Relaxed point defects in MgGeP2 (Pca21)

Each is one defect in a periodic cell, named by the atoms that it adds and removes. Nearby atoms may have rearranged, and its site needn't be the most stable one. Unless it was free, the lattice is the bulk crystal's, which may come from another functional.

Li in place of one Mg atom (Ge16LiMg15P32, charge +1), loosely relaxed in r2SCAN:
64
Lattice="6.7093 -8.1384 0 -6.7093 -8.1384 0 0 0 -12.9367" pbc="T T T"
Mg -4.048 -11.279 -12.906
Mg 2.67 -11.292 -12.877
Mg -0.716 -5.136 -12.861
Ge -0.743 -1.099 -12.918
P -0.986 -9.322 -10.662
P -4.205 -7.102 -10.603
P -0.811 -1.185 -10.586
P -0.63 -13.173 -10.415
P 2.726 -11.382 -10.385
P 2.718 -3.464 -10.385
P -0.588 -5.025 -10.32
Li 1.237 -9.577 -9.851
Mg -5.108 -9.34 -9.784
Ge 1.608 -13.299 -9.722
Ge -1.794 -11.275 -9.725
Mg -1.83 -7.143 -9.711
Ge -1.78 -3.103 -9.681
Mg 4.924 -7.184 -9.64
P 2.377 -7.486 -9.506
Ge 1.553 -5.242 -9.365
P 2.043 -8.55 -7.539
P 1.766 -13.26 -7.407
P -1.575 -11.026 -7.405
P -1.665 -2.849 -7.358
P -4.764 -8.959 -7.255
P -1.461 -7.166 -7.188
P 5.37 -7.119 -7.163
P 1.649 -4.946 -7.108
Mg 0.827 -11.01 -6.703
Ge 0.866 -15.183 -6.465
Ge -2.559 -9.113 -6.501
Ge 4.198 -8.998 -6.508
Mg -2.623 -5.024 -6.481
Mg 4.102 -5.021 -6.464
Ge 0.72 -6.922 -6.4
Mg 0.636 -2.794 -6.389
P -2.52 -9.253 -4.166
P 0.886 -15.128 -4.125
P 0.636 -11.278 -4.079
P 4.155 -9.224 -4.147
P 0.822 -7.007 -4.086
P -2.723 -4.926 -3.956
P 3.991 -4.953 -3.938
P 0.618 -3.104 -3.893
Ge 1.78 -13.172 -3.263
Ge -1.568 -11.169 -3.299
Mg -1.581 -7.079 -3.273
Mg 5.206 -7.076 -3.292
Ge 1.766 -5.037 -3.282
Mg 1.791 -9.195 -3.236
Mg -4.855 -9.144 -3.195
Ge -1.599 -3.029 -3.232
P -1.739 -11.087 -0.979
P 1.592 -13.358 -0.934
P 1.607 -5.26 -0.946
P -1.727 -2.982 -0.9
P -1.935 -7.207 -0.76
P 1.399 -9.172 -0.657
P -5.224 -9.108 -0.688
P 4.846 -7.269 -0.7
Ge 2.595 -7.281 -0.559
Mg -0.73 -13.186 0
Ge -0.906 -9.152 -0.022
Ge -4.151 -7.141 -0.003

Li in place of one Mg atom (Ge16LiMg15P32, atomic moments summing to 0.5 μB), relaxed in r2SCAN:
64
Lattice="6.7093 -8.1384 0 -6.7093 -8.1384 0 0 0 -12.9367" pbc="T T T"
Mg -0.706 -13.246 -12.924
Mg -4.132 -11.196 -12.928
Mg 2.713 -11.205 -12.925
Ge -4.085 -7.115 -12.922
Li -0.735 -5.109 -12.91
P -0.83 -9.276 -10.6
P -4.171 -7.005 -10.579
P 2.524 -7.003 -10.594
P -0.83 -1.124 -10.593
P -0.605 -4.936 -10.484
P -0.614 -13.092 -10.398
P -3.979 -11.313 -10.406
P 2.747 -11.31 -10.401
Mg -1.759 -7.067 -9.753
Ge 1.602 -13.215 -9.685
Ge -1.769 -11.193 -9.682
Mg -5.152 -9.168 -9.712
Mg 1.559 -9.172 -9.719
Mg 4.911 -7.098 -9.717
Ge 1.569 -5.078 -9.696
Ge -1.741 -3.076 -9.69
P 1.727 -13.328 -7.359
P -1.632 -11.076 -7.358
P 1.719 -5.196 -7.372
P -1.623 -2.942 -7.363
P -4.814 -9.033 -7.187
P 1.897 -9.036 -7.194
P -1.457 -7.228 -7.216
P 5.247 -7.229 -7.193
Ge 0.765 -15.254 -6.467
Mg 0.72 -11.176 -6.461
Ge 4.128 -9.156 -6.472
Ge -2.581 -9.141 -6.473
Ge 0.762 -7.121 -6.473
Mg -2.628 -5.095 -6.465
Mg 4.064 -5.093 -6.473
Mg 0.724 -3.04 -6.467
P 0.814 -15.139 -4.121
P -2.521 -9.262 -4.123
P 4.173 -9.268 -4.126
P 0.809 -7.007 -4.13
P 0.613 -11.316 -3.932
P -2.733 -4.952 -3.937
P 3.959 -4.961 -3.944
P 0.622 -3.167 -3.945
Ge 1.768 -13.218 -3.22
Ge -1.603 -11.203 -3.224
Mg -4.907 -9.163 -3.249
Mg 1.79 -9.168 -3.25
Mg -1.556 -7.089 -3.207
Mg 5.141 -7.101 -3.246
Ge 1.745 -5.082 -3.223
Ge -1.588 -3.047 -3.209
P 1.657 -13.33 -0.892
P -1.751 -11.116 -0.897
P 1.569 -5.204 -0.908
P -1.619 -2.995 -0.885
P 1.475 -9.082 -0.723
P -5.239 -9.016 -0.725
P -1.838 -7.22 -0.689
P 4.795 -7.226 -0.724
Ge -0.784 -9.18 -0.009
Ge 2.539 -7.122 -0.001
Ge -0.783 -1.016 0

Li in place of one Mg atom (Ge16LiMg15P32, charge +3), relaxed in r2SCAN:
64
Lattice="6.7093 -8.1384 0 -6.7093 -8.1384 0 0 0 -12.9367" pbc="T T T"
Ge -0.585 -9.204 -12.853
Ge -4.089 -7.154 -12.903
Mg -0.676 -5.075 -12.864
Ge -0.751 -0.991 -12.894
Mg -0.624 -13.253 -12.839
Li 1.883 -9.016 -11.185
P -4.072 -7.06 -10.565
P 2.385 -6.827 -10.625
P 5.814 -9.204 -10.546
P -3.965 -11.186 -10.406
P -0.669 -13.194 -10.302
P 2.517 -11.343 -10.275
P -0.514 -9.449 -10.299
P -0.721 -4.857 -10.348
Mg -1.624 -7.143 -9.796
Mg -5.202 -9.119 -9.668
Mg 4.707 -7.116 -9.689
Ge 1.511 -4.899 -9.747
Ge -1.876 -2.957 -9.673
Ge 1.554 -13.397 -9.629
Ge -1.803 -11.284 -9.567
P 1.313 -9.928 -9.05
P 1.687 -5.155 -7.391
P 1.735 -13.398 -7.322
P -1.774 -3 -7.334
P -1.797 -11.163 -7.246
P -1.514 -7.362 -7.245
P 5.22 -7.244 -7.165
P -4.865 -9.034 -7.143
Mg 0.621 -11.239 -6.727
Ge 0.764 -15.265 -6.385
Mg -2.666 -5.202 -6.365
Mg 0.68 -3.018 -6.428
Ge -2.675 -9.217 -6.343
Ge 4.598 -9.217 -6.254
Ge 0.394 -6.668 -6.316
Mg 3.988 -5.174 -6.319
P 0.839 -15.128 -4.069
P 0.687 -11.274 -4.071
P 0.834 -6.935 -4.103
P 4.268 -9.276 -4.031
P -2.522 -9.244 -4.017
P -2.686 -5.018 -3.851
P 0.614 -3.136 -3.924
P 4.025 -4.919 -3.844
Mg 1.806 -9.166 -3.268
Ge 1.788 -13.184 -3.217
Ge -1.487 -11.154 -3.199
Mg -4.92 -9.156 -3.184
Mg 5.199 -7.041 -3.163
Ge 1.811 -4.982 -3.195
Ge -1.562 -3.12 -3.127
Mg -1.514 -7.134 -3.047
P 1.693 -13.346 -0.874
P 1.634 -5.085 -0.902
P -1.575 -11.098 -0.845
P -1.689 -2.94 -0.816
P -5.237 -9.043 -0.678
P 1.603 -8.951 -0.707
P 4.885 -7.192 -0.682
P -1.796 -7.29 -0.507
Mg 2.66 -11.201 -0.025
Mg -3.964 -11.126 -0.002
Ge 2.676 -6.921 -0.001

Li in place of one Mg atom (Ge16LiMg15P32, charge +2, atomic moments summing to 0.5 μB), loosely relaxed in r2SCAN:
64
Lattice="6.7093 -8.1384 0 -6.7093 -8.1384 0 0 0 -12.9367" pbc="T T T"
Mg -4.052 -11.286 -12.917
Mg 2.671 -11.302 -12.884
Mg -0.717 -5.127 -12.873
Ge -0.744 -1.096 -12.925
P -1.02 -9.309 -10.683
P -4.21 -7.128 -10.614
P -0.817 -1.176 -10.592
P -0.615 -13.179 -10.423
P 2.736 -11.4 -10.391
P 2.725 -3.471 -10.394
P -0.583 -5.012 -10.335
Li 1.237 -9.59 -9.858
Mg -5.113 -9.361 -9.771
Ge 1.631 -13.312 -9.714
Ge -1.78 -11.283 -9.714
Mg -1.821 -7.118 -9.692
Ge -1.767 -3.094 -9.677
Mg 4.93 -7.181 -9.65
P 2.355 -7.497 -9.489
Ge 1.56 -5.239 -9.356
P 2.035 -8.546 -7.527
P 1.763 -13.259 -7.402
P -1.569 -11.016 -7.401
P -1.662 -2.852 -7.357
P -4.763 -8.953 -7.257
P -1.46 -7.164 -7.182
P 5.357 -7.113 -7.163
P 1.646 -4.937 -7.101
Mg 0.833 -11.011 -6.684
Ge 0.863 -15.181 -6.463
Ge -2.558 -9.105 -6.494
Ge 4.21 -9.006 -6.505
Mg -2.62 -5.023 -6.47
Mg 4.103 -5.007 -6.456
Ge 0.719 -6.911 -6.387
Mg 0.643 -2.778 -6.374
P -2.521 -9.249 -4.164
P 4.159 -9.223 -4.152
P 0.88 -15.127 -4.129
P 0.642 -11.28 -4.076
P 0.825 -7.011 -4.08
P -2.723 -4.929 -3.952
P 3.988 -4.95 -3.937
P 0.616 -3.103 -3.887
Ge 1.779 -13.177 -3.265
Ge -1.568 -11.167 -3.31
Mg -1.578 -7.079 -3.273
Mg 5.202 -7.07 -3.291
Ge 1.76 -5.037 -3.282
Mg 1.791 -9.198 -3.231
Mg -4.859 -9.141 -3.199
Ge -1.604 -3.03 -3.233
P -1.744 -11.093 -0.992
P 1.589 -13.359 -0.938
P 1.606 -5.264 -0.949
P -1.727 -2.977 -0.904
P -1.935 -7.202 -0.76
P -5.223 -9.116 -0.692
P 4.841 -7.271 -0.699
P 1.404 -9.178 -0.648
Ge 2.592 -7.28 -0.551
Ge -0.908 -9.156 -0.054
Mg -0.733 -13.19 -0.01
Ge -4.157 -7.144 -0.018

Li in place of one Mg atom (Ge32LiMg31P64, charge -1), relaxed in r2SCAN:
128
Lattice="0 8.1384 -12.9367 0 8.1384 12.9367 13.4186 8.1384 0" pbc="T T T"
P 2.518 9.271 -10.591
P 12.589 15.138 -10.594
P 6.093 11.332 -10.472
P 9.434 13.096 -10.404
Mg 4.931 9.205 -9.761
Mg 1.557 7.109 -9.712
Ge 8.259 11.202 -9.695
Ge 11.639 13.218 -9.694
P 1.717 11.076 -7.364
P 8.432 11.078 -7.365
P 5.073 13.339 -7.366
P 11.786 13.335 -7.368
P 1.89 7.231 -7.186
P 5.244 9.038 -7.213
P 8.595 15.374 -7.195
P 11.95 17.175 -7.184
Mg 0.717 5.091 -6.458
Ge 4.125 7.125 -6.471
Ge 0.765 9.147 -6.469
Ge 7.469 9.156 -6.477
Mg 4.076 11.18 -6.475
Mg 10.78 11.179 -6.467
Mg 7.421 13.228 -6.464
Ge 10.823 15.257 -6.468
P 4.187 7.005 -4.127
P 0.824 9.271 -4.121
P 7.533 9.273 -4.127
P 10.884 15.139 -4.12
P 4.192 15.159 -4.111
P 7.539 17.413 -4.124
P 0.62 4.958 -3.928
P 3.969 11.317 -3.942
P 10.681 11.312 -3.937
P 0.614 13.103 -3.926
P 7.324 13.098 -3.932
P 10.677 19.453 -3.934
Mg 1.806 7.105 -3.239
Mg 5.145 9.171 -3.241
Ge 1.763 11.199 -3.223
Ge 8.47 11.197 -3.22
Ge 5.111 13.219 -3.219
Ge 11.827 13.213 -3.218
Mg 1.803 15.249 -3.235
Mg 8.495 15.249 -3.23
Mg 5.167 17.329 -3.18
Mg 11.855 17.312 -3.238
Ge 8.471 19.334 -3.186
Ge 11.82 21.35 -3.215
P 1.643 2.933 -0.888
P 5.045 5.157 -0.875
P 1.622 11.078 -0.9
P 8.343 11.083 -0.894
P 4.984 13.323 -0.899
P 11.698 13.331 -0.894
P 8.249 19.199 -0.887
P 11.663 21.471 -0.894
P 1.475 7.221 -0.713
P 8.166 7.238 -0.717
P 11.528 9.04 -0.715
P 4.815 9.051 -0.717
P 1.456 15.369 -0.715
P 8.162 15.371 -0.709
P 4.849 17.214 -0.672
P 11.519 17.174 -0.718
Mg 2.697 5.077 0.002
Ge 5.925 7.109 -0.016
Ge 9.295 9.149 -0.008
Ge 2.585 9.152 -0.006
Mg 5.99 11.182 0.008
Mg 12.714 11.179 0.005
Mg 2.634 13.231 0.003
Mg 9.342 13.242 0.005
Ge 5.918 15.272 -0.015
Ge 12.656 15.261 -0.005
Ge 2.619 17.278 -0.007
Ge 9.271 17.314 -0.017
Li 5.979 19.322 0.008
Mg 12.684 19.319 0
Mg 9.287 21.331 -0.004
Ge 12.644 23.389 -0.005
P 5.866 7.006 2.336
P 2.519 9.273 2.344
P 9.235 9.274 2.341
P 5.874 15.14 2.338
P 12.589 15.143 2.345
P 9.226 17.424 2.336
P 2.739 4.963 2.542
P 6.084 11.31 2.539
P 12.795 11.312 2.536
P 2.732 13.098 2.536
P 9.441 13.103 2.537
P 12.791 19.454 2.534
Ge 1.592 3.061 3.244
Ge 4.963 5.056 3.24
Mg 1.56 7.099 3.227
Mg 8.253 7.103 3.211
Mg 4.907 9.162 3.225
Mg 11.62 9.166 3.225
Ge 1.583 11.198 3.246
Ge 8.297 11.199 3.246
Ge 4.945 13.22 3.245
Ge 11.653 13.216 3.246
Mg 8.26 15.258 3.213
Mg 11.603 17.308 3.219
P 1.72 11.075 5.571
P 8.425 11.08 5.569
P 5.067 13.331 5.568
P 11.784 13.334 5.571
P 8.594 15.372 5.744
P 11.953 17.172 5.749
P 1.892 7.233 5.755
P 5.241 9.04 5.751
Mg 0.717 5.091 6.479
Ge 4.125 7.122 6.478
Ge 0.766 9.148 6.471
Ge 7.471 9.154 6.472
Mg 4.071 11.18 6.488
Mg 10.775 11.181 6.478
Mg 7.418 13.232 6.48
Ge 10.823 15.258 6.469
P 0.826 9.275 8.817
P 10.886 15.142 8.816
P 3.981 11.323 9.011
P 7.327 13.092 9
Ge 1.776 11.196 9.727
Mg 8.495 15.237 9.697
Mg 11.86 17.308 9.698
Ge 5.126 13.225 9.751
